Relaxed structures: Fm-3m DyH2(111) on P63/mmc Ru(0001)

7 cells of DyH2(111) on 13 of Ru(0001), with [3-1-2] along [7-5-20]; the film is strained by +0.7% and +0.7% in the plane and +0.0% along its normal. The learned potential PET-MAD placed the film on the substrate, for up to three pairs of terminations. DFT then relaxed up to 6 Å on each side of the interface, with the rest of the substrate held and the rest of the film rigid, and the same atoms of each slab alone.

The interface (28 Dy, 56 H and 78 Ru atoms), relaxed in r2SCAN+rVV10:
162
Lattice="-2.6992 9.3502 0 -6.7479 -7.0126 0 0 0 38.4" pbc="T T F"
Ru -6.747 -5.455 7.7
Ru -5.397 -3.118 7.7
Ru -6.747 -0.78 7.7
Ru -4.048 -0.78 7.7
Ru -1.349 -0.78 7.7
Ru -8.097 1.557 7.7
Ru -5.397 1.557 7.7
Ru -2.698 1.557 7.7
Ru -6.747 3.895 7.7
Ru -4.048 3.895 7.7
Ru -1.349 3.895 7.7
Ru -5.397 6.232 7.7
Ru -2.698 6.232 7.7
Ru -6.748 -3.896 9.752
Ru -4.049 -3.896 9.752
Ru -8.097 -1.558 9.752
Ru -5.398 -1.558 9.752
Ru -2.699 -1.558 9.752
Ru -6.748 0.78 9.752
Ru -4.049 0.78 9.752
Ru -1.349 0.78 9.752
Ru -8.097 3.117 9.752
Ru -5.398 3.117 9.752
Ru -2.699 3.117 9.752
Ru -4.049 5.455 9.752
Ru -2.699 7.792 9.752
Ru -6.749 -5.455 11.903
Ru -5.399 -3.118 11.903
Ru -6.749 -0.78 11.903
Ru -4.049 -0.78 11.903
Ru -1.35 -0.78 11.903
Ru -8.098 1.557 11.903
Ru -5.399 1.557 11.903
Ru -2.7 1.557 11.903
Ru -6.749 3.895 11.903
Ru -4.049 3.895 11.903
Ru -1.35 3.895 11.903
Ru -5.399 6.232 11.903
Ru -2.7 6.232 11.903
Ru -6.743 -3.881 14.035
Ru -1.359 0.773 14.043
Ru -8.079 3.119 14.046
Ru -2.714 3.129 14.048
Ru -4.031 -3.89 14.064
Ru -2.701 -1.558 14.075
Ru -8.102 -1.53 14.054
Ru -5.391 -1.546 14.056
Ru -6.746 0.792 14.06
Ru -4.057 0.778 14.057
Ru -5.398 3.129 14.061
Ru -4.051 5.474 14.075
Ru -2.704 7.803 14.073
Ru -6.742 -5.47 16.09
Ru -5.371 -3.11 16.141
Ru -2.71 1.551 16.127
Ru -1.358 3.911 16.1
Ru -6.74 -0.782 16.16
Ru -4.044 -0.783 16.197
Ru -1.355 -0.799 16.202
Ru -8.088 1.548 16.175
Ru -5.396 1.554 16.179
Ru -6.734 3.892 16.179
Ru -4.062 3.907 16.182
Ru -2.701 6.24 16.217
Ru -5.388 6.232 16.27
Ru -6.767 -3.908 18.113
Ru -8.028 -1.606 18.226
Ru -5.422 -1.585 18.243
Ru -1.34 0.833 18.175
Ru -8.125 3.116 18.183
Ru -2.652 3.101 18.179
Ru -4.117 -3.949 18.343
Ru -6.717 0.77 18.269
Ru -4.036 0.831 18.26
Ru -5.378 3.086 18.274
Ru -2.657 7.846 18.338
Ru -2.724 -1.509 18.374
Ru -3.99 5.411 18.371
H -4.521 -4.4 20.023
H -8.99 1.327 19.974
H -2.982 -1.246 20.1
H -3.693 5.171 20.094
Dy -6.563 -3.599 20.793
Dy -5.041 -0.305 20.802
Dy -1.318 0.049 20.812
Dy -7.022 2.684 20.77
Dy -3.493 2.951 20.813
Dy -1.881 6.334 20.824
Dy -5.537 6.057 20.867
H -6.211 -5.79 21.549
H -1.504 2.127 21.541
H -4.737 -2.441 21.602
H -6.745 -1.535 21.644
H -7.06 0.644 21.581
H -3.256 0.763 21.588
H -5.369 3.992 21.605
H -1.86 4.265 21.577
H -3.792 7.28 21.635
H -5.194 1.776 21.675
H -6.527 -3.654 23.08
H -4.996 -0.326 23.081
H -1.298 0.026 23.087
H -7.092 2.705 23.061
H -3.442 3.007 23.087
H -5.554 6.041 23.105
H -1.91 6.363 23.091
Dy -6.296 -5.768 23.808
Dy -4.776 -2.435 23.831
Dy -6.933 0.595 23.83
Dy -3.255 0.876 23.829
Dy -5.366 3.934 23.838
Dy -1.739 4.263 23.827
Dy -3.821 7.26 23.835
H -4.596 -4.538 24.543
H -6.728 -1.539 24.538
H -3.056 -1.205 24.543
H -8.835 1.48 24.537
H -5.175 1.792 24.541
H -1.509 2.128 24.529
H -3.632 5.134 24.548
H -6.331 -5.767 26.035
H -4.788 -2.428 26.035
H -6.909 0.578 26.035
H -3.246 0.912 26.035
H -5.367 3.917 26.035
H -1.703 4.251 26.035
H -3.824 7.257 26.035
Dy -4.593 -4.542 26.776
Dy -6.713 -1.537 26.776
Dy -3.05 -1.203 26.776
Dy -8.834 1.468 26.776
Dy -5.171 1.802 26.776
Dy -1.508 2.136 26.776
Dy -3.629 5.142 26.776
H -6.523 -3.653 27.545
H -4.981 -0.313 27.545
H -1.318 0.021 27.545
H -7.101 2.692 27.545
H -3.438 3.026 27.545
H -5.559 6.031 27.545
H -1.896 6.365 27.545
H -4.594 -4.547 29.067
H -6.715 -1.541 29.067
H -3.052 -1.207 29.067
H -8.836 1.464 29.067
H -5.173 1.798 29.067
H -1.51 2.132 29.067
H -3.631 5.137 29.067
Dy -6.52 -3.653 29.735
Dy -4.978 -0.313 29.735
Dy -1.315 0.02 29.735
Dy -7.099 2.692 29.735
Dy -3.436 3.026 29.735
Dy -5.556 6.031 29.735
Dy -1.893 6.365 29.735
H -6.333 -5.764 30.656
H -4.791 -2.425 30.656
H -6.912 0.581 30.656
H -3.248 0.915 30.656
H -5.369 3.92 30.656
H -1.706 4.254 30.656
H -3.827 7.259 30.656

The strained slab of Fm-3m DyH2(111) alone (28 Dy and 56 H atoms), relaxed in r2SCAN+rVV10:
84
Lattice="-2.6992 9.3502 0 -6.7479 -7.0126 0 0 0 24" pbc="T T F"
H -4.592 -4.544 6.71
H -6.713 -1.539 6.71
H -3.05 -1.205 6.71
H -8.834 1.466 6.71
H -5.171 1.8 6.71
H -1.508 2.134 6.71
H -3.628 5.14 6.71
Dy -6.522 -3.654 7.647
Dy -4.98 -0.315 7.647
Dy -1.317 0.019 7.647
Dy -7.101 2.691 7.647
Dy -3.437 3.025 7.647
Dy -5.558 6.03 7.647
Dy -1.895 6.364 7.647
H -6.327 -5.77 8.252
H -4.785 -2.431 8.252
H -6.906 0.575 8.252
H -3.242 0.909 8.252
H -5.363 3.914 8.252
H -1.7 4.248 8.252
H -3.821 7.253 8.252
H -6.516 -3.656 9.792
H -4.973 -0.317 9.792
H -1.31 0.017 9.792
H -7.094 2.688 9.792
H -3.431 3.022 9.792
H -5.551 6.028 9.792
H -1.888 6.362 9.792
Dy -6.323 -5.773 10.516
Dy -4.78 -2.434 10.516
Dy -6.901 0.571 10.516
Dy -3.238 0.905 10.516
Dy -5.359 3.911 10.516
Dy -1.696 4.245 10.516
Dy -3.817 7.25 10.516
H -4.591 -4.551 11.283
H -6.712 -1.546 11.283
H -3.049 -1.212 11.283
H -8.833 1.46 11.283
H -5.17 1.794 11.283
H -1.506 2.127 11.283
H -3.627 5.133 11.283
H -6.322 -5.763 12.754
H -4.779 -2.424 12.754
H -6.9 0.581 12.754
H -3.237 0.915 12.754
H -5.358 3.921 12.754
H -1.695 4.255 12.754
H -3.815 7.26 12.754
Dy -4.584 -4.539 13.494
Dy -6.705 -1.534 13.494
Dy -3.042 -1.2 13.494
Dy -8.825 1.472 13.494
Dy -5.162 1.806 13.494
Dy -1.499 2.14 13.494
Dy -3.62 5.145 13.494
H -6.514 -3.649 14.264
H -4.972 -0.31 14.264
H -1.309 0.024 14.264
H -7.093 2.696 14.264
H -3.43 3.03 14.264
H -5.55 6.035 14.264
H -1.887 6.369 14.264
H -4.586 -4.543 15.786
H -6.707 -1.538 15.786
H -3.043 -1.204 15.786
H -8.827 1.468 15.786
H -5.164 1.802 15.786
H -1.501 2.136 15.786
H -3.622 5.141 15.786
Dy -6.512 -3.649 16.453
Dy -4.969 -0.31 16.453
Dy -1.306 0.024 16.453
Dy -7.09 2.696 16.453
Dy -3.427 3.03 16.453
Dy -5.548 6.035 16.453
Dy -1.884 6.369 16.453
H -6.324 -5.761 17.374
H -4.782 -2.421 17.374
H -6.903 0.584 17.374
H -3.24 0.918 17.374
H -5.36 3.924 17.374
H -1.697 4.258 17.374
H -3.818 7.263 17.374
